Relaxed structures: I-42m NiSi3P4(100) on I4/mmm CsAuCl3(001)

2 cells of NiSi3P4(100) on 2 of CsAuCl3(001), with [001] along [110]; the film is strained by +0.5% and +0.2% in the plane and −0.3% along its normal. The learned potential PET-MAD placed the film on the substrate, for up to three pairs of terminations. DFT then relaxed up to 6 Å on each side of the interface, with the rest of the substrate held and the rest of the film rigid, and the same atoms of each slab alone.

The interface (20 Au, 60 Cl, 20 Cs, 18 Ni, 72 P and 54 Si atoms), relaxed in r2SCAN+rVV10:
244
Lattice="7.3266 7.3266 0 -7.3266 7.3266 0 0 0 67.2" pbc="T T F"
Cl -7.324 7.326 7.684
Cl 0.003 7.326 7.684
Cs -3.653 7.321 7.899
Cs 3.674 7.321 7.899
Au -7.319 7.326 10
Au 0.007 7.326 10
Cl -1.996 2.002 10.144
Au -3.659 3.661 10.129
Cl -2 5.323 10.148
Cl 2 5.318 10.139
Cl -5.319 9.327 10.145
Cl -1.996 9.329 10.144
Cl 2.008 9.327 10.145
Au -3.659 10.988 10.129
Cl 2 12.645 10.139
Cl -2 12.65 10.148
Cl -7.321 7.321 12.323
Cl 0.006 7.321 12.323
Cs 0.003 3.657 12.79
Cs 0.003 10.983 12.79
Cs -3.661 7.323 12.851
Cs 3.666 7.323 12.851
Cl -3.663 3.663 13.196
Cl 3.663 3.663 13.196
Au 0 0 15.508
Cl -1.663 1.664 15.508
Cl 1.663 1.663 15.508
Au -3.663 3.663 15.508
Au 3.663 3.663 15.508
Cl -5.663 5.663 15.508
Cl -1.664 5.663 15.508
Cl 1.663 5.663 15.508
Cl 5.663 5.663 15.508
Au 0 7.327 15.508
Cl -1.664 8.99 15.508
Cl 1.663 8.99 15.508
Cl -3.663 3.663 17.82
Cl 3.663 3.663 17.82
Cs 0 3.663 18.203
Cs -3.663 7.327 18.203
Cs 3.663 7.327 18.203
Cs 0 10.99 18.203
Cl 0 0 18.585
Cl 0 7.327 18.585
Au 0 0 20.898
Cl -2 2 20.898
Cl 2 2 20.898
Au -3.663 3.663 20.898
Au 3.663 3.663 20.898
Cl -5.327 5.327 20.898
Cl -2 5.327 20.898
Cl 2 5.327 20.898
Cl 5.327 5.327 20.898
Au 0 7.327 20.898
Cl -2 9.326 20.898
Cl 2 9.326 20.898
Cl 0 0 23.21
Cl 0 7.327 23.21
Cs 0 3.663 23.592
Cs -3.663 7.327 23.592
Cs 3.663 7.327 23.592
Cs 0 10.99 23.592
Cl -3.663 3.663 23.975
Cl 3.663 3.663 23.975
Au 0 0 26.287
Cl -1.663 1.664 26.287
Cl 1.663 1.663 26.287
Au -3.663 3.663 26.287
Au 3.663 3.663 26.287
Cl -5.663 5.663 26.287
Cl -1.664 5.663 26.287
Cl 1.663 5.663 26.287
Cl 5.663 5.663 26.287
Au 0 7.327 26.287
Cl -1.664 8.99 26.287
Cl 1.663 8.99 26.287
Cl -3.663 3.663 28.599
Cl 3.663 3.663 28.599
Cs -0.001 3.687 29.025
Cs -3.66 7.343 28.957
Cs 3.649 7.342 28.975
Cs 0.001 11.023 29.027
Cl 0.001 0.033 29.434
Cl 0.007 7.363 29.504
Cl -2.046 2.053 31.649
Cl -1.996 5.352 31.645
Cl -1.989 9.405 31.63
Cl 1.99 2.042 31.655
Au -3.689 3.727 31.68
Au 3.648 3.71 31.676
Cl -5.344 5.397 31.684
Cl 1.976 5.352 31.708
Cl 5.29 5.385 31.674
Cl 1.966 9.408 31.697
Au -0.064 0.069 31.756
Au 0.007 7.369 31.834
Cs -3.57 7.399 33.836
Cs 3.61 7.411 33.985
Cl 7.158 7.432 34.069
Cl 0.006 7.37 34.165
P -2.025 5.139 36.598
P -5.656 8.806 36.626
P -2.177 2.864 36.668
P -5.82 6.521 36.733
Si 2.459 5.553 37.525
Si -1.24 9.198 37.573
Si -0.345 2.129 37.816
Si -3.981 5.792 37.873
Si -0.157 5.572 37.955
Si -3.846 9.237 38.035
Ni 3.771 9.3 38.062
Ni 0.085 12.963 38.07
P 6.737 7.44 38.947
P 2.952 7.458 38.91
P -0.72 11.115 38.911
P 3.066 11.09 38.946
P 2.965 3.837 39.129
P -0.676 7.468 39.119
P -0.327 3.811 39.359
P -4 7.468 39.423
Si 4.826 7.504 40.213
Si 1.161 11.165 40.213
Si -2.383 3.74 40.312
Si -6.063 7.416 40.347
Si -2.48 11.285 40.347
Si 1.194 7.608 40.353
Ni 1.391 3.812 40.62
Ni -2.241 7.476 40.629
P -2.382 5.61 41.637
P 1.261 5.691 41.629
P -2.403 9.368 41.626
P 1.278 1.964 41.651
P 4.991 5.756 41.687
P 4.836 9.266 41.667
P 1.325 9.415 41.685
P 1.169 12.924 41.674
Si -0.568 2.003 42.94
Si -4.232 5.666 42.94
Si -0.571 5.668 42.938
Si 3.088 5.673 42.941
Si -4.234 9.331 42.938
Si -0.576 9.336 42.941
Ni 3.094 9.332 42.929
Ni -0.57 12.996 42.929
P 6.741 7.418 44.176
P 3.107 7.585 44.177
P 3.078 11.081 44.176
P -0.557 11.248 44.177
P -0.501 3.849 44.268
P 3.024 3.823 44.265
P -4.164 7.512 44.268
P -0.639 7.486 44.265
Si -2.407 3.841 45.51
Ni 1.262 3.837 45.498
Si -6.071 7.505 45.51
Ni -2.401 7.501 45.498
Si 1.263 7.498 45.508
Si 4.925 7.5 45.506
Si -2.4 11.161 45.508
Si 1.261 11.163 45.506
P 1.275 2.09 46.745
P 1.246 5.586 46.744
P -2.388 5.753 46.745
P -2.417 9.249 46.744
P 4.994 5.68 46.837
P 1.331 9.344 46.837
P 4.856 9.318 46.834
P 1.193 12.981 46.834
Si -0.568 2.003 48.077
Si -4.232 5.666 48.077
Si -0.571 5.668 48.075
Si 3.088 5.673 48.079
Si -4.234 9.331 48.075
Si -0.576 9.336 48.079
Ni 3.094 9.332 48.067
Ni -0.57 12.996 48.067
P 6.741 7.418 49.313
P 3.107 7.585 49.314
P 3.078 11.081 49.313
P -0.557 11.248 49.314
P -0.501 3.849 49.405
P 3.024 3.823 49.402
P -4.164 7.512 49.405
P -0.639 7.486 49.402
Si -2.407 3.841 50.647
Ni 1.262 3.837 50.635
Si -6.071 7.505 50.647
Ni -2.401 7.501 50.635
Si 1.263 7.498 50.645
Si 4.925 7.5 50.644
Si -2.4 11.161 50.645
Si 1.261 11.163 50.644
P 1.275 2.09 51.883
P 1.246 5.586 51.882
P -2.388 5.753 51.883
P -2.417 9.249 51.882
P 4.994 5.68 51.974
P 1.331 9.344 51.974
P 4.856 9.318 51.971
P 1.193 12.981 51.971
Si -0.568 2.003 53.214
Si -4.232 5.666 53.214
Si -0.571 5.668 53.212
Si 3.088 5.673 53.216
Si -4.234 9.331 53.212
Si -0.576 9.336 53.216
Ni 3.094 9.332 53.204
Ni -0.57 12.996 53.204
P 3.129 3.834 54.518
P -0.672 3.851 54.498
P 6.697 7.404 54.46
P -4.335 7.514 54.498
P -0.534 7.498 54.518
P 3.179 7.574 54.452
P 3.034 11.068 54.46
P -0.485 11.237 54.452
Ni 1.214 4.006 55.443
Ni -2.449 7.669 55.443
Si 1.39 7.436 55.808
Si -2.273 11.099 55.808
Si -2.536 3.867 55.87
Si 4.945 7.417 55.909
Si -6.199 7.53 55.87
Si 1.282 11.08 55.909
P 1.229 2.304 56.73
P -2.434 5.968 56.73
P 1.254 5.532 57.004
P -2.41 9.196 57.004
P 4.907 5.545 57.218
P 1.243 9.209 57.218
P 4.912 9.302 57.199
P 1.249 12.966 57.199
Ni 3.11 10.113 57.976
Ni -0.553 13.776 57.976
Si -0.65 6.089 58.125
Si -4.314 9.752 58.125
Si -0.408 2.266 58.327
Si -4.071 5.93 58.327
Si 2.996 4.995 58.556
Si -0.667 8.659 58.556
P 0.315 0.453 59.471
P -3.348 4.116 59.471
P -1.074 4.251 59.498
P -4.737 7.914 59.498

The strained slab of I-42m NiSi3P4(100) alone (18 Ni, 72 P and 54 Si atoms), relaxed in r2SCAN+rVV10:
144
Lattice="7.3266 7.3266 0 -7.3266 7.3266 0 0 0 36" pbc="T T F"
P -2.448 3.122 6.481
P 1.297 1.461 6.586
P -2.508 5.423 6.609
P -6.405 6.574 6.803
Si -1.219 9.464 7.355
Si -0.712 2.346 7.737
Si -4.455 5.85 7.787
Si -3.962 9.306 7.802
Si 4.159 5.685 7.888
Ni -0.895 13.191 7.903
Ni 3.872 9.467 8.116
Si -1.425 5.865 8.542
P -0.495 7.799 8.883
P -0.756 11.248 8.899
P 2.997 3.915 9.01
P 3.159 7.561 8.956
P 6.638 7.666 8.987
P 2.908 11.158 8.954
P -4.092 7.563 9.233
P -0.47 3.981 9.293
Si -2.491 3.714 10.295
Ni -2.198 7.304 10.251
Si -6.079 7.555 10.318
Si 1.269 7.589 10.281
Si -2.507 11.155 10.33
Si 1.087 11.177 10.261
Ni 1.338 3.917 10.415
Si 4.875 7.502 10.368
P -2.415 9.164 11.546
P 1.253 2.121 11.581
P -2.417 5.628 11.599
P 1.234 5.697 11.587
P 1.132 13.002 11.631
P 4.961 5.658 11.686
P 4.812 9.286 11.718
P 1.306 9.399 11.655
Si -0.597 2 12.914
Si -4.26 5.663 12.914
Si -0.599 5.665 12.912
Si 3.059 5.67 12.916
Si -4.262 9.328 12.912
Si -0.604 9.333 12.916
Ni 3.065 9.329 12.904
Ni -0.598 12.993 12.904
P -0.529 3.846 14.243
P 2.996 3.82 14.24
P 6.713 7.415 14.15
P -4.193 7.509 14.243
P -0.667 7.483 14.24
P 3.078 7.582 14.151
P 3.049 11.078 14.15
P -0.585 11.245 14.151
Si -2.436 3.838 15.485
Ni 1.234 3.835 15.472
Si -6.099 7.502 15.485
Ni -2.43 7.498 15.472
Si 1.235 7.495 15.483
Si 4.896 7.497 15.481
Si -2.428 11.158 15.483
Si 1.233 11.16 15.481
P 1.247 2.087 16.72
P 1.218 5.583 16.719
P -2.417 5.75 16.72
P -2.446 9.247 16.719
P 4.966 5.677 16.811
P 1.302 9.341 16.811
P 4.828 9.315 16.808
P 1.164 12.978 16.808
Si -0.599 5.665 18.05
Si -4.262 9.328 18.05
Ni 3.065 9.329 18.041
Ni -0.598 12.993 18.041
Si -0.597 2 18.052
Si -4.26 5.663 18.052
Si 3.059 5.67 18.053
Si -0.604 9.333 18.053
P 6.713 7.415 19.287
P 3.078 7.582 19.288
P 3.049 11.078 19.287
P -0.585 11.245 19.288
P -0.529 3.846 19.38
P 2.996 3.82 19.377
P -4.193 7.509 19.38
P -0.667 7.483 19.377
Si -2.436 3.838 20.622
Ni 1.234 3.835 20.61
Si -6.099 7.502 20.622
Ni -2.43 7.498 20.61
Si 1.235 7.495 20.62
Si 4.896 7.497 20.618
Si -2.428 11.158 20.62
Si 1.233 11.16 20.618
P 1.247 2.087 21.857
P 1.218 5.583 21.856
P 4.966 5.677 21.949
P -2.417 5.75 21.857
P -2.446 9.247 21.856
P 1.302 9.341 21.949
P 4.828 9.315 21.945
P 1.164 12.978 21.945
Si -0.597 2 23.189
Si -4.26 5.663 23.189
Si -0.599 5.665 23.187
Si 3.059 5.67 23.191
Si -4.262 9.328 23.187
Si -0.604 9.333 23.191
Ni 3.065 9.329 23.178
Ni -0.598 12.993 23.178
P 6.669 7.402 24.434
P 3.15 7.571 24.426
P 3.005 11.065 24.434
P -0.513 11.234 24.426
P -0.7 3.848 24.473
P 3.101 3.832 24.492
P -4.364 7.511 24.473
P -0.562 7.495 24.492
Ni 1.186 4.003 25.418
Ni -2.478 7.666 25.418
Si -2.564 3.864 25.845
Si 1.362 7.433 25.782
Si -6.228 7.527 25.845
Si -2.302 11.096 25.782
Si 4.917 7.414 25.884
Si 1.253 11.077 25.884
P 1.201 2.301 26.705
P -2.463 5.965 26.705
P 1.225 5.53 26.978
P -2.438 9.193 26.978
P 4.878 5.543 27.192
P 1.215 9.206 27.192
P 4.884 9.299 27.174
P 1.22 12.963 27.174
Ni 3.082 10.11 27.951
Ni -0.581 13.773 27.951
Si -0.679 6.086 28.1
Si -4.342 9.749 28.1
Si -0.436 2.263 28.301
Si -4.099 5.927 28.301
Si 2.968 4.992 28.531
Si -0.695 8.656 28.531
P 0.287 0.45 29.445
P -3.377 4.113 29.445
P -1.102 4.248 29.473
P -4.766 7.912 29.473

The interface (20 Au, 60 Cl, 20 Cs, 18 Ni, 72 P and 54 Si atoms), relaxed in r2SCAN+rVV10:
244
Lattice="7.3266 7.3266 0 -7.3266 7.3266 0 0 0 64.8" pbc="T T F"
Cl -7.324 7.326 6.583
Cl 0.003 7.326 6.583
Cs -3.653 7.321 6.799
Cs 3.674 7.321 6.799
Au -7.319 7.326 8.9
Au 0.007 7.326 8.9
Cl -1.996 2.002 9.044
Au -3.659 3.661 9.029
Cl -2 5.323 9.048
Cl 2 5.318 9.039
Cl -5.319 9.327 9.045
Cl -1.996 9.329 9.044
Cl 2.008 9.327 9.045
Au -3.659 10.988 9.029
Cl 2 12.645 9.039
Cl -2 12.65 9.048
Cl -7.321 7.321 11.223
Cl 0.006 7.321 11.223
Cs 0.003 3.657 11.69
Cs 0.003 10.983 11.69
Cs -3.661 7.323 11.751
Cs 3.666 7.323 11.751
Cl -3.663 3.663 12.096
Cl 3.663 3.663 12.096
Au 0 0 14.408
Cl -1.663 1.664 14.408
Cl 1.663 1.663 14.408
Au -3.663 3.663 14.408
Au 3.663 3.663 14.408
Cl -5.663 5.663 14.408
Cl -1.664 5.663 14.408
Cl 1.663 5.663 14.408
Cl 5.663 5.663 14.408
Au 0 7.327 14.408
Cl -1.664 8.99 14.408
Cl 1.663 8.99 14.408
Cl -3.663 3.663 16.72
Cl 3.663 3.663 16.72
Cs 0 3.663 17.103
Cs -3.663 7.327 17.103
Cs 3.663 7.327 17.103
Cs 0 10.99 17.103
Cl 0 0 17.485
Cl 0 7.327 17.485
Au 0 0 19.797
Cl -2 2 19.797
Cl 2 2 19.797
Au -3.663 3.663 19.797
Au 3.663 3.663 19.797
Cl -5.327 5.327 19.797
Cl -2 5.327 19.797
Cl 2 5.327 19.797
Cl 5.327 5.327 19.797
Au 0 7.327 19.797
Cl -2 9.326 19.797
Cl 2 9.326 19.797
Cl 0 0 22.109
Cl 0 7.327 22.109
Cs 0 3.663 22.492
Cs -3.663 7.327 22.492
Cs 3.663 7.327 22.492
Cs 0 10.99 22.492
Cl -3.663 3.663 22.875
Cl 3.663 3.663 22.875
Au 0 0 25.187
Cl -1.663 1.664 25.187
Cl 1.663 1.663 25.187
Au -3.663 3.663 25.187
Au 3.663 3.663 25.187
Cl -5.663 5.663 25.187
Cl -1.664 5.663 25.187
Cl 1.663 5.663 25.187
Cl 5.663 5.663 25.187
Au 0 7.327 25.187
Cl -1.664 8.99 25.187
Cl 1.663 8.99 25.187
Cl -3.663 3.663 27.499
Cl 3.663 3.663 27.499
Cs -3.655 7.329 27.822
Cs -0.02 3.688 27.908
Cs 3.655 7.344 27.876
Cs 0.022 11.018 27.899
Cl -0.015 0.04 28.341
Cl 0.006 7.349 28.375
Cl -2.007 9.429 30.401
Cl 1.932 2.064 30.466
Au 3.606 3.717 30.519
Cl -5.242 5.314 30.482
Cl 5.257 5.376 30.543
Au -3.588 3.656 30.599
Cl -1.921 5.307 30.597
Cl 1.941 5.361 30.619
Cl 2.058 9.345 30.578
Cl -1.948 1.982 30.677
Au 0.008 7.407 30.702
Au 0.017 14.563 30.659
Cs -3.622 7.539 32.563
Cs 3.615 7.322 32.924
Cl 0.013 7.491 33.024
Cl 0.051 14.274 32.964
P 1.199 1.85 35.089
P -2.431 5.459 35.139
P -1.089 1.726 35.153
P -4.722 5.335 35.168
Si -5.463 7.267 36.29
Si -1.782 3.591 36.355
Si 5.73 7.124 36.489
Si 2.065 10.769 36.505
Ni 1.851 8.546 36.836
Ni -1.826 12.22 36.827
Si 1.673 2.889 37.069
Si -1.975 6.552 37.084
P 0.166 7.366 37.445
P -3.507 11.029 37.436
P 3.744 7.662 37.564
P 0.069 11.322 37.56
P -3.741 7.636 37.714
P -0.063 3.979 37.754
P -7.114 7.514 37.831
P -3.458 3.85 37.86
Si 4.055 5.68 38.655
Si 0.384 9.344 38.661
Ni 0.406 2.106 38.846
Ni -3.259 5.784 38.847
Si 0.372 5.774 39.02
Si -3.298 9.424 38.999
Si 0.275 12.99 39.044
Si 3.934 9.324 39.059
P -1.381 2.04 40.173
P -5.047 5.708 40.172
P -1.574 5.716 40.214
P 2.285 5.763 40.224
P -5.234 9.375 40.212
P -1.388 9.426 40.22
P 2.055 9.298 40.284
P -1.601 12.963 40.279
Si -1.501 3.871 41.516
Si 2.167 3.866 41.52
Si -5.165 7.535 41.516
Si -1.496 7.53 41.52
Ni 2.163 7.536 41.508
Si 5.823 7.537 41.518
Ni -1.5 11.199 41.508
Si 2.16 11.2 41.518
P 0.317 3.803 42.843
P -3.321 3.941 42.846
P -3.347 7.466 42.843
P 0.416 7.549 42.755
P 3.912 7.52 42.754
P -6.984 7.604 42.846
P -3.248 11.212 42.755
P 0.249 11.183 42.754
Ni 0.332 2.041 44.076
Ni -3.332 5.704 44.076
Si 0.329 5.705 44.086
Si 3.994 5.703 44.085
Si -3.335 9.368 44.086
Si 0.33 9.366 44.085
Si 3.999 9.361 44.088
Si 0.335 13.024 44.088
P -1.416 2.054 45.323
P -5.079 5.717 45.323
P -1.583 5.688 45.322
P -5.246 9.351 45.322
P 2.174 5.773 45.415
P 2.148 9.298 45.412
P -1.489 9.436 45.415
P -1.515 12.961 45.412
Ni 2.163 7.536 46.645
Ni -1.5 11.199 46.645
Si -1.501 3.871 46.653
Si 2.167 3.866 46.657
Si -5.165 7.535 46.653
Si -1.496 7.53 46.657
Si 5.823 7.537 46.655
Si 2.16 11.2 46.655
P 0.416 7.549 47.892
P 3.912 7.52 47.891
P -3.248 11.212 47.892
P 0.249 11.183 47.891
P 0.317 3.803 47.98
P -3.321 3.941 47.983
P -3.347 7.466 47.98
P -6.984 7.604 47.983
Ni 0.332 2.041 49.213
Ni -3.332 5.704 49.213
Si 0.329 5.705 49.224
Si 3.994 5.703 49.222
Si -3.335 9.368 49.224
Si 0.33 9.366 49.222
Si 3.999 9.361 49.225
Si 0.335 13.024 49.225
P -1.416 2.054 50.461
P -5.079 5.717 50.461
P -1.583 5.688 50.46
P 2.148 9.298 50.549
P -5.246 9.351 50.46
P -1.515 12.961 50.549
P 2.174 5.773 50.552
P -1.489 9.436 50.552
Si -1.501 3.871 51.79
Si 2.167 3.866 51.794
Si -5.165 7.535 51.79
Si -1.496 7.53 51.794
Ni 2.163 7.536 51.782
Si 5.823 7.537 51.792
Ni -1.5 11.199 51.782
Si 2.16 11.2 51.792
P 3.918 7.432 53.02
P 0.255 11.096 53.02
P -3.339 3.912 53.075
P 0.337 3.865 53.096
P -3.326 7.528 53.096
P -7.003 7.575 53.075
P 0.407 7.61 53.075
P -3.256 11.274 53.075
Ni 0.37 2.05 54.197
Ni -3.293 5.713 54.197
Si 3.959 9.302 54.275
Si 0.296 12.965 54.275
Si 0.356 5.752 54.391
Si -3.307 9.415 54.391
Si 3.985 5.744 54.601
Si 0.322 9.407 54.601
P -1.441 2.085 55.357
P -5.104 5.749 55.357
P -1.579 5.641 55.507
P -5.242 9.304 55.507
P 2.284 9.255 55.78
P -1.379 12.918 55.78
P 2.074 5.61 55.883
P -1.589 9.273 55.883
Ni 3.232 7.379 56.435
Ni -0.431 11.043 56.435
Si -1.662 3.798 56.837
Si -5.326 7.461 56.837
Si 5.504 7.674 56.765
Si 1.841 11.337 56.765
Si 2.169 3.588 57.114
Si -1.495 7.251 57.114
P 0.081 0.798 58.095
P -3.582 4.461 58.095
P 0.126 3.085 58.165
P -3.537 6.748 58.165

The strained slab of I-42m NiSi3P4(100) alone (18 Ni, 72 P and 54 Si atoms), relaxed in r2SCAN+rVV10:
144
Lattice="7.3266 7.3266 0 -7.3266 7.3266 0 0 0 38.4" pbc="T T F"
P -1.167 1.679 7.711
P 1.119 1.817 7.658
P -4.83 5.343 7.711
P -2.544 5.481 7.66
Si -1.882 3.586 8.866
Si -5.545 7.249 8.865
Si 5.636 7.095 9.054
Si 1.974 10.758 9.052
Ni 1.756 8.531 9.4
Ni -1.911 12.194 9.403
Si 1.589 2.865 9.627
Si -2.073 6.53 9.629
P 0.069 7.347 10.002
P -3.596 11.003 9.996
P 3.649 7.638 10.12
P -0.012 11.299 10.117
P -0.16 3.948 10.284
P -3.824 7.61 10.283
P 0.12 0.161 10.396
P -3.544 3.825 10.395
Si 3.965 5.656 11.213
Si 0.297 9.322 11.218
Ni 0.312 2.086 11.401
Ni -3.351 5.749 11.401
Si 0.276 5.739 11.562
Si 3.843 9.302 11.606
Si -3.39 9.401 11.56
Si 0.181 12.962 11.604
P -1.476 2.014 12.727
P -5.139 5.677 12.727
P 1.998 2.021 12.767
P -1.665 5.685 12.767
P 2.188 5.734 12.775
P 1.968 9.271 12.839
P -1.479 9.398 12.777
P -1.695 12.935 12.839
Si -1.594 3.842 14.071
Si 2.074 3.837 14.075
Si -5.258 7.506 14.071
Si -1.589 7.5 14.075
Ni 2.07 7.506 14.062
Si 5.731 7.508 14.073
Ni -1.593 11.17 14.062
Si 2.067 11.171 14.073
P 0.323 7.519 15.31
P 3.819 7.49 15.309
P -3.341 11.183 15.31
P 0.156 11.154 15.309
P 0.25 0.248 15.401
P 0.224 3.774 15.398
P -3.414 3.912 15.401
P -3.439 7.437 15.398
Ni 0.239 2.011 16.631
Ni -3.425 5.675 16.631
Si 0.236 5.676 16.641
Si 3.901 5.674 16.64
Si -3.428 9.339 16.641
Si 0.237 9.337 16.64
Si 3.906 9.332 16.643
Si 0.242 12.995 16.643
P -1.509 2.025 17.878
P 1.987 1.995 17.877
P -5.172 5.688 17.878
P -1.676 5.659 17.877
P 2.082 5.743 17.97
P 2.055 9.269 17.967
P -1.582 9.407 17.97
P -1.608 12.932 17.967
Si -1.594 3.842 19.208
Si 2.074 3.837 19.212
Si -5.258 7.506 19.208
Si -1.589 7.5 19.212
Ni 2.07 7.506 19.2
Si 5.731 7.508 19.21
Ni -1.593 11.17 19.2
Si 2.067 11.171 19.21
P 0.323 7.519 20.447
P 3.819 7.49 20.446
P -3.341 11.183 20.447
P 0.156 11.154 20.446
P 0.25 0.248 20.538
P 0.224 3.774 20.535
P -3.414 3.912 20.538
P -3.439 7.437 20.535
Ni 0.239 2.011 21.768
Ni -3.425 5.675 21.768
Si 0.236 5.676 21.779
Si 3.901 5.674 21.777
Si -3.428 9.339 21.779
Si 0.237 9.337 21.777
Si 3.906 9.332 21.78
Si 0.242 12.995 21.78
P -1.509 2.025 23.016
P 1.987 1.995 23.015
P -5.172 5.688 23.016
P -1.676 5.659 23.015
P 2.082 5.743 23.107
P 2.055 9.269 23.104
P -1.582 9.407 23.107
P -1.608 12.932 23.104
Si -1.594 3.842 24.345
Si 2.074 3.837 24.349
Si -5.258 7.506 24.345
Si -1.589 7.5 24.349
Ni 2.07 7.506 24.337
Si 5.731 7.508 24.347
Ni -1.593 11.17 24.337
Si 2.067 11.171 24.347
P -3.432 3.883 25.63
P 3.825 7.403 25.575
P -7.096 7.546 25.63
P 0.314 7.581 25.63
P 0.162 11.066 25.575
P -3.349 11.245 25.63
P 0.244 3.835 25.651
P -3.419 7.499 25.651
Ni 0.277 2.021 26.752
Ni -3.386 5.684 26.752
Si 3.866 9.273 26.829
Si 0.203 12.936 26.829
Si 0.264 5.722 26.946
Si -3.4 9.386 26.946
Si 3.893 5.715 27.155
Si 0.229 9.378 27.155
P -1.534 2.056 27.912
P -5.197 5.719 27.912
P -1.672 5.612 28.062
P -5.335 9.275 28.062
P 2.191 9.226 28.335
P -1.472 12.889 28.335
P 1.981 5.581 28.438
P -1.682 9.244 28.438
Ni 3.139 7.35 28.99
Ni -0.524 11.013 28.99
Si 5.411 7.645 29.32
Si 1.748 11.308 29.32
Si -1.755 3.769 29.392
Si -5.419 7.432 29.392
Si 2.076 3.559 29.669
Si -1.588 7.222 29.669
P -0.012 0.768 30.65
P 0.034 3.056 30.72
P -3.675 4.432 30.65
P -3.63 6.719 30.72
